Relaxed structures from a DFT study of IrF6 adsorbed on Ir(211) precovered with 3.7 Al per nm²

They can include metastable forms and reference structures, such as a clean host or a free molecule. Learned potentials proposed many of the starting structures, and made any amorphous part.

A slab (Al4Ir72), relaxed in rev-vdW-DF2 with the first 36 atoms held:
76
Lattice="10.5678 0 0 -2.1136 10.3543 0 0 0 25" pbc="T T F"
Ir 9.511 0.863 6
Ir 7.397 2.589 6
Ir 5.284 4.314 6
Ir 3.17 6.04 6
Ir 1.057 7.766 6
Ir -1.057 9.492 6
Ir 3.523 0 6.788
Ir 1.409 1.726 6.788
Ir -0.705 3.451 6.788
Ir 7.75 5.177 6.788
Ir 5.636 6.903 6.788
Ir 3.523 8.629 6.788
Ir 5.988 0.863 7.575
Ir 3.875 2.589 7.575
Ir 1.761 4.314 7.575
Ir -0.352 6.04 7.575
Ir 8.102 7.766 7.575
Ir 5.988 9.492 7.575
Ir 0 0 8.363
Ir 8.454 1.726 8.363
Ir 6.341 3.451 8.363
Ir 4.227 5.177 8.363
Ir 2.114 6.903 8.363
Ir 0 8.629 8.363
Ir 2.466 0.863 9.151
Ir 0.352 2.589 9.151
Ir 8.806 4.314 9.151
Ir 6.693 6.04 9.151
Ir 4.579 7.766 9.151
Ir 2.466 9.492 9.151
Ir 7.045 0 9.938
Ir 4.932 1.726 9.938
Ir 2.818 3.451 9.938
Ir 0.705 5.177 9.938
Ir -1.409 6.903 9.938
Ir 7.045 8.629 9.938
Ir 9.502 0.852 10.668
Ir 7.372 2.583 10.68
Ir 5.267 4.303 10.668
Ir 3.164 6.033 10.699
Ir 1.049 7.747 10.668
Ir -1.057 9.466 10.68
Ir 1.389 1.704 11.507
Ir 9.846 3.427 11.507
Ir 7.74 5.151 11.49
Ir 5.615 6.886 11.49
Ir 3.51 8.605 11.49
Ir 1.385 10.339 11.49
Ir 5.993 0.864 12.267
Ir 3.872 2.602 12.261
Ir 1.765 4.319 12.25
Ir -0.339 6.04 12.261
Ir 8.102 7.77 12.267
Ir 5.986 9.488 12.273
Ir 8.452 1.732 13.03
Ir -2.108 10.353 13.03
Ir 6.31 3.487 13.059
Ir 4.253 5.171 13.092
Ir 2.102 6.928 13.092
Ir 0.04 8.606 13.059
Ir 6.712 6.06 13.817
Ir 2.482 9.514 13.817
Ir 2.441 0.813 13.924
Ir 0.338 2.571 13.945
Ir 8.763 4.28 13.924
Ir 4.565 7.748 13.895
Ir 4.879 1.692 14.527
Ir 2.777 3.389 14.53
Ir 0.651 5.125 14.53
Ir 9.136 6.845 14.527
Ir 7.036 0.005 14.58
Ir 7.052 8.621 14.58
Al 9.441 0.778 15.199
Al 7.188 2.56 15.202
Al 3.044 5.886 15.183
Al -1.043 9.281 15.202

A slab (Al4Ir72), relaxed in rev-vdW-DF2 with the first 36 atoms held:
76
Lattice="10.5678 0 0 -2.1136 10.3543 0 0 0 25" pbc="T T F"
Ir 9.511 0.863 6
Ir 7.397 2.589 6
Ir 5.284 4.314 6
Ir 3.17 6.04 6
Ir 1.057 7.766 6
Ir -1.057 9.492 6
Ir 3.523 0 6.788
Ir 1.409 1.726 6.788
Ir -0.705 3.451 6.788
Ir 7.75 5.177 6.788
Ir 5.636 6.903 6.788
Ir 3.523 8.629 6.788
Ir 5.988 0.863 7.575
Ir 3.875 2.589 7.575
Ir 1.761 4.314 7.575
Ir -0.352 6.04 7.575
Ir 8.102 7.766 7.575
Ir 5.988 9.492 7.575
Ir 0 0 8.363
Ir 8.454 1.726 8.363
Ir 6.341 3.451 8.363
Ir 4.227 5.177 8.363
Ir 2.114 6.903 8.363
Ir 0 8.629 8.363
Ir 2.466 0.863 9.151
Ir 0.352 2.589 9.151
Ir 8.806 4.314 9.151
Ir 6.693 6.04 9.151
Ir 4.579 7.766 9.151
Ir 2.466 9.492 9.151
Ir 7.045 0 9.938
Ir 4.932 1.726 9.938
Ir 2.818 3.451 9.938
Ir 0.705 5.177 9.938
Ir -1.409 6.903 9.938
Ir 7.045 8.629 9.938
Ir 9.495 0.86 10.683
Ir 7.38 2.567 10.665
Ir 5.284 4.298 10.683
Ir 3.154 6.037 10.683
Ir 1.039 7.744 10.665
Ir -1.057 9.475 10.683
Ir 1.391 1.703 11.506
Ir 9.854 3.424 11.488
Ir 7.725 5.163 11.488
Ir 5.618 6.88 11.506
Ir 3.513 8.602 11.488
Ir 1.385 10.34 11.488
Ir 5.994 0.87 12.274
Ir 3.867 2.595 12.262
Ir 1.77 4.308 12.261
Ir -0.347 6.047 12.274
Ir 8.094 7.773 12.261
Ir 5.997 9.485 12.261
Ir 0.004 0.005 13.052
Ir 8.438 1.752 13.067
Ir 6.37 3.442 13.067
Ir 4.231 5.183 13.053
Ir 2.098 6.93 13.067
Ir 0.029 8.619 13.067
Ir 8.805 4.313 13.804
Ir 2.465 9.49 13.804
Ir 2.469 0.836 13.924
Ir 0.325 2.586 13.925
Ir 6.696 6.013 13.925
Ir 4.552 7.763 13.925
Ir 4.911 1.674 14.533
Ir 0.658 5.147 14.533
Ir 9.138 6.851 14.533
Ir 4.885 10.324 14.533
Ir 2.806 3.437 14.578
Ir 7.033 8.614 14.578
Al 9.331 0.816 15.195
Al 5.274 4.128 15.196
Al 2.99 5.994 15.195
Al -1.067 9.305 15.195

A slab (Al4Ir72), relaxed in rev-vdW-DF2 with the first 36 atoms held:
76
Lattice="10.5678 0 0 -2.1136 10.3543 0 0 0 25" pbc="T T F"
Ir 9.511 0.863 6
Ir 7.397 2.589 6
Ir 5.284 4.314 6
Ir 3.17 6.04 6
Ir 1.057 7.766 6
Ir -1.057 9.492 6
Ir 3.523 0 6.788
Ir 1.409 1.726 6.788
Ir -0.705 3.451 6.788
Ir 7.75 5.177 6.788
Ir 5.636 6.903 6.788
Ir 3.523 8.629 6.788
Ir 5.988 0.863 7.575
Ir 3.875 2.589 7.575
Ir 1.761 4.314 7.575
Ir -0.352 6.04 7.575
Ir 8.102 7.766 7.575
Ir 5.988 9.492 7.575
Ir 0 0 8.363
Ir 8.454 1.726 8.363
Ir 6.341 3.451 8.363
Ir 4.227 5.177 8.363
Ir 2.114 6.903 8.363
Ir 0 8.629 8.363
Ir 2.466 0.863 9.151
Ir 0.352 2.589 9.151
Ir 8.806 4.314 9.151
Ir 6.693 6.04 9.151
Ir 4.579 7.766 9.151
Ir 2.466 9.492 9.151
Ir 7.045 0 9.938
Ir 4.932 1.726 9.938
Ir 2.818 3.451 9.938
Ir 0.705 5.177 9.938
Ir -1.409 6.903 9.938
Ir 7.045 8.629 9.938
Ir 9.488 0.861 10.682
Ir 7.4 2.566 10.682
Ir 5.29 4.294 10.68
Ir 3.161 6.021 10.664
Ir 1.04 7.753 10.664
Ir -1.078 9.494 10.68
Ir 1.4 1.699 11.492
Ir 9.852 3.437 11.478
Ir 7.726 5.163 11.492
Ir 5.617 6.883 11.509
Ir 3.502 8.604 11.506
Ir 1.393 10.331 11.509
Ir 5.996 0.872 12.253
Ir 3.878 2.585 12.261
Ir 1.769 4.314 12.275
Ir -0.354 6.048 12.275
Ir 8.098 7.768 12.261
Ir 5.996 9.5 12.253
Ir 4.247 5.17 13.036
Ir 2.113 6.903 13.015
Ir -0.011 8.646 13.036
Ir 10.529 0.04 13.071
Ir 8.462 1.735 13.141
Ir 6.387 3.421 13.071
Ir 0.349 2.606 13.807
Ir 8.824 4.314 13.807
Ir 2.436 0.85 13.925
Ir 6.686 6.008 13.925
Ir 4.543 7.741 13.933
Ir 2.449 9.451 13.933
Ir 4.896 1.65 14.523
Ir 6.978 8.578 14.523
Ir 4.879 10.29 14.505
Ir 2.819 3.436 14.578
Ir 0.709 5.183 14.579
Ir 9.143 6.901 14.578
Al 5.305 4.087 15.199
Al 3.12 5.928 15.205
Al 0.957 7.694 15.205
Al -1.283 9.467 15.199

A slab (Al4F6Ir73), relaxed in rev-vdW-DF2 with the first 36 atoms held:
83
Lattice="10.5678 0 0 -2.1136 10.3543 0 0 0 27.5" pbc="T T F"
Ir 9.511 0.863 6
Ir 7.397 2.589 6
Ir 5.284 4.314 6
Ir 3.17 6.04 6
Ir 1.057 7.766 6
Ir -1.057 9.492 6
Ir 3.523 0 6.788
Ir 1.409 1.726 6.788
Ir -0.705 3.451 6.788
Ir 7.75 5.177 6.788
Ir 5.636 6.903 6.788
Ir 3.523 8.629 6.788
Ir 5.988 0.863 7.575
Ir 3.875 2.589 7.575
Ir 1.761 4.314 7.575
Ir -0.352 6.04 7.575
Ir 8.102 7.766 7.575
Ir 5.988 9.492 7.575
Ir 0 0 8.363
Ir 8.454 1.726 8.363
Ir 6.341 3.451 8.363
Ir 4.227 5.177 8.363
Ir 2.114 6.903 8.363
Ir 0 8.629 8.363
Ir 2.466 0.863 9.151
Ir 0.352 2.589 9.151
Ir 8.806 4.314 9.151
Ir 6.693 6.04 9.151
Ir 4.579 7.766 9.151
Ir 2.466 9.492 9.151
Ir 7.045 0 9.938
Ir 4.932 1.726 9.938
Ir 2.818 3.451 9.938
Ir 0.705 5.177 9.938
Ir -1.409 6.903 9.938
Ir 7.045 8.629 9.938
Ir 9.503 0.84 10.681
Ir 7.379 2.575 10.695
Ir 5.261 4.294 10.675
Ir 3.153 6.021 10.713
Ir 1.044 7.75 10.676
Ir -1.068 9.471 10.702
Ir 1.388 1.7 11.472
Ir 9.83 3.433 11.47
Ir 7.73 5.155 11.473
Ir 5.61 6.88 11.49
Ir 3.512 8.6 11.48
Ir 1.396 10.331 11.47
Ir -0.339 6.044 12.249
Ir 5.998 0.861 12.27
Ir 3.871 2.598 12.287
Ir 1.766 4.3 12.293
Ir 8.104 7.774 12.264
Ir 5.992 9.492 12.28
Ir 0.002 0.021 13.117
Ir 8.477 1.709 13.053
Ir 6.309 3.485 13.066
Ir 4.249 5.17 13.102
Ir 2.099 6.935 13.092
Ir 0.039 8.621 13.104
Ir 2.458 0.843 13.8
Ir 0.36 2.625 13.784
Ir 6.705 6.048 13.809
Ir 2.485 9.508 13.811
Ir 8.757 4.271 13.875
Ir 4.563 7.747 13.882
Ir 4.902 1.682 14.525
Ir 0.641 5.158 14.53
Ir 9.122 6.811 14.505
Ir 7.05 0.001 14.609
Ir 2.785 3.39 14.593
Ir 7.047 8.586 14.581
Al 7.225 2.525 15.179
Al 3.037 5.918 15.191
Al -1.07 9.184 15.271
F 9.975 1.842 15.887
Al 9.103 0.253 16.026
F 2.503 2.582 16.646
F -0.387 9.754 16.754
Ir 0.99 1.402 17.259
F 9.789 0.238 17.683
F 0.267 3.041 17.901
F 2.188 0.999 18.672

A slab (Al4F6Ir73), relaxed in rev-vdW-DF2 with the first 36 atoms held:
83
Lattice="10.5678 0 0 -2.1136 10.3543 0 0 0 27.5" pbc="T T F"
Ir 9.511 0.863 6
Ir 7.397 2.589 6
Ir 5.284 4.314 6
Ir 3.17 6.04 6
Ir 1.057 7.766 6
Ir -1.057 9.492 6
Ir 3.523 0 6.788
Ir 1.409 1.726 6.788
Ir -0.705 3.451 6.788
Ir 7.75 5.177 6.788
Ir 5.636 6.903 6.788
Ir 3.523 8.629 6.788
Ir 5.988 0.863 7.575
Ir 3.875 2.589 7.575
Ir 1.761 4.314 7.575
Ir -0.352 6.04 7.575
Ir 8.102 7.766 7.575
Ir 5.988 9.492 7.575
Ir 0 0 8.363
Ir 8.454 1.726 8.363
Ir 6.341 3.451 8.363
Ir 4.227 5.177 8.363
Ir 2.114 6.903 8.363
Ir 0 8.629 8.363
Ir 2.466 0.863 9.151
Ir 0.352 2.589 9.151
Ir 8.806 4.314 9.151
Ir 6.693 6.04 9.151
Ir 4.579 7.766 9.151
Ir 2.466 9.492 9.151
Ir 7.045 0 9.938
Ir 4.932 1.726 9.938
Ir 2.818 3.451 9.938
Ir 0.705 5.177 9.938
Ir -1.409 6.903 9.938
Ir 7.045 8.629 9.938
Ir 9.508 0.84 10.693
Ir 7.379 2.576 10.691
Ir 5.263 4.297 10.67
Ir 3.153 6.023 10.705
Ir 1.044 7.756 10.678
Ir -1.066 9.468 10.694
Ir 1.389 1.699 11.478
Ir 9.836 3.434 11.478
Ir 7.735 5.15 11.478
Ir 5.611 6.881 11.489
Ir 3.514 8.6 11.485
Ir 1.385 10.337 11.483
Ir -0.336 6.047 12.245
Ir 5.997 0.859 12.264
Ir 3.875 2.596 12.281
Ir 1.779 4.311 12.288
Ir 8.105 7.773 12.261
Ir 5.996 9.49 12.268
Ir 0.041 -0.001 13.145
Ir 8.489 1.725 13.088
Ir 6.318 3.479 13.053
Ir 4.251 5.173 13.085
Ir 2.091 6.942 13.085
Ir 0.005 8.627 13.096
Ir 2.452 0.88 13.834
Ir 0.374 2.641 13.803
Ir 6.694 6.028 13.806
Ir 2.472 9.501 13.798
Ir 8.764 4.272 13.914
Ir 4.564 7.741 13.903
Ir 4.918 1.677 14.513
Ir 0.651 5.167 14.529
Ir 9.106 6.805 14.501
Ir 2.812 3.435 14.574
Ir 7.034 8.547 14.554
Ir 4.906 10.327 14.577
Al 7.193 2.555 15.201
Al 3.049 5.962 15.185
Al 9.359 0.585 15.259
Al -0.986 8.948 15.604
F 0.655 9.477 16.067
F -0.232 1.424 16.411
F 2.783 2.689 16.602
Ir 1.851 0.943 17.012
F -1.377 9.535 17.3
F 3.477 0.599 17.919
F 1.096 2.072 18.328

A slab (Al4F6Ir73), relaxed in rev-vdW-DF2 with the first 36 atoms held:
83
Lattice="10.5678 0 0 -2.1136 10.3543 0 0 0 27.5" pbc="T T F"
Ir 9.511 0.863 6
Ir 7.397 2.589 6
Ir 5.284 4.314 6
Ir 3.17 6.04 6
Ir 1.057 7.766 6
Ir -1.057 9.492 6
Ir 3.523 0 6.788
Ir 1.409 1.726 6.788
Ir -0.705 3.451 6.788
Ir 7.75 5.177 6.788
Ir 5.636 6.903 6.788
Ir 3.523 8.629 6.788
Ir 5.988 0.863 7.575
Ir 3.875 2.589 7.575
Ir 1.761 4.314 7.575
Ir -0.352 6.04 7.575
Ir 8.102 7.766 7.575
Ir 5.988 9.492 7.575
Ir 0 0 8.363
Ir 8.454 1.726 8.363
Ir 6.341 3.451 8.363
Ir 4.227 5.177 8.363
Ir 2.114 6.903 8.363
Ir 0 8.629 8.363
Ir 2.466 0.863 9.151
Ir 0.352 2.589 9.151
Ir 8.806 4.314 9.151
Ir 6.693 6.04 9.151
Ir 4.579 7.766 9.151
Ir 2.466 9.492 9.151
Ir 7.045 0 9.938
Ir 4.932 1.726 9.938
Ir 2.818 3.451 9.938
Ir 0.705 5.177 9.938
Ir -1.409 6.903 9.938
Ir 7.045 8.629 9.938
Ir 9.488 0.854 10.691
Ir 7.378 2.572 10.717
Ir 5.278 4.293 10.689
Ir 3.159 6.021 10.711
Ir 1.042 7.743 10.673
Ir -1.069 9.474 10.701
Ir 1.392 1.69 11.48
Ir 9.839 3.424 11.47
Ir 7.728 5.157 11.467
Ir 5.613 6.883 11.478
Ir 3.508 8.6 11.482
Ir 1.385 10.333 11.479
Ir 5.995 0.867 12.259
Ir 3.882 2.601 12.25
Ir 1.764 4.307 12.259
Ir -0.346 6.045 12.267
Ir 8.097 7.775 12.263
Ir 5.994 9.495 12.274
Ir 10.535 0.028 13.071
Ir 4.268 5.16 13.097
Ir 2.104 6.928 13.089
Ir 0.032 8.609 13.071
Ir 8.457 1.738 13.157
Ir 6.343 3.472 13.184
Ir 0.368 2.612 13.808
Ir 8.811 4.309 13.792
Ir 6.715 6.053 13.808
Ir 2.466 9.497 13.802
Ir 2.414 0.815 13.896
Ir 4.557 7.73 13.879
Ir 4.846 1.657 14.485
Ir 2.787 3.391 14.523
Ir 0.671 5.149 14.526
Ir 9.15 6.854 14.526
Ir 4.88 10.303 14.543
Ir 7.029 8.597 14.593
Al 3.057 5.883 15.194
Al -1.12 9.329 15.177
Al 7.06 2.531 15.488
F 9.92 1.405 16.216
Al 6.707 10.353 16.302
F 7.951 3.813 16.574
F 6.501 1.905 17.081
Ir 8.525 2.171 17.686
F 8.878 0.079 18.099
F -0.322 2.599 18.371
F 7.501 2.793 19.155

A slab (Al4Ir72), relaxed in rev-vdW-DF2 with the first 36 atoms held:
76
Lattice="10.5678 0 0 -2.1136 10.3543 0 0 0 27.5" pbc="T T F"
Ir 9.511 0.863 6
Ir 7.397 2.589 6
Ir 5.284 4.314 6
Ir 3.17 6.04 6
Ir 1.057 7.766 6
Ir -1.057 9.492 6
Ir 3.523 0 6.788
Ir 1.409 1.726 6.788
Ir -0.705 3.451 6.788
Ir 7.75 5.177 6.788
Ir 5.636 6.903 6.788
Ir 3.523 8.629 6.788
Ir 5.988 0.863 7.575
Ir 3.875 2.589 7.575
Ir 1.761 4.314 7.575
Ir -0.352 6.04 7.575
Ir 8.102 7.766 7.575
Ir 5.988 9.492 7.575
Ir 0 0 8.363
Ir 8.454 1.726 8.363
Ir 6.341 3.451 8.363
Ir 4.227 5.177 8.363
Ir 2.114 6.903 8.363
Ir 0 8.629 8.363
Ir 2.466 0.863 9.151
Ir 0.352 2.589 9.151
Ir 8.806 4.314 9.151
Ir 6.693 6.04 9.151
Ir 4.579 7.766 9.151
Ir 2.466 9.492 9.151
Ir 7.045 0 9.938
Ir 4.932 1.726 9.938
Ir 2.818 3.451 9.938
Ir 0.705 5.177 9.938
Ir -1.409 6.903 9.938
Ir 7.045 8.629 9.938
Ir 9.502 0.852 10.669
Ir 7.372 2.583 10.681
Ir 5.267 4.303 10.669
Ir 3.165 6.033 10.7
Ir 1.049 7.747 10.669
Ir -1.057 9.466 10.681
Ir 1.389 1.704 11.508
Ir 9.846 3.427 11.508
Ir 7.74 5.151 11.491
Ir 5.615 6.886 11.491
Ir 3.511 8.605 11.491
Ir 1.385 10.339 11.491
Ir 5.993 0.864 12.268
Ir 3.872 2.602 12.262
Ir 1.765 4.319 12.251
Ir -0.338 6.04 12.262
Ir 8.102 7.771 12.268
Ir 5.986 9.489 12.274
Ir 8.452 1.732 13.031
Ir -2.107 10.353 13.031
Ir 6.311 3.487 13.06
Ir 4.254 5.172 13.094
Ir 2.103 6.928 13.094
Ir 0.041 8.606 13.06
Ir 6.713 6.061 13.818
Ir 2.482 9.515 13.818
Ir 2.441 0.813 13.924
Ir 0.339 2.572 13.946
Ir 8.763 4.28 13.924
Ir 4.566 7.749 13.895
Ir 4.88 1.693 14.528
Ir 2.778 3.39 14.53
Ir 0.652 5.125 14.53
Ir 9.138 6.845 14.528
Ir 7.037 0.007 14.581
Ir 7.053 8.623 14.581
Al 9.442 0.778 15.2
Al 7.188 2.56 15.202
Al 3.044 5.885 15.183
Al -1.043 9.28 15.202
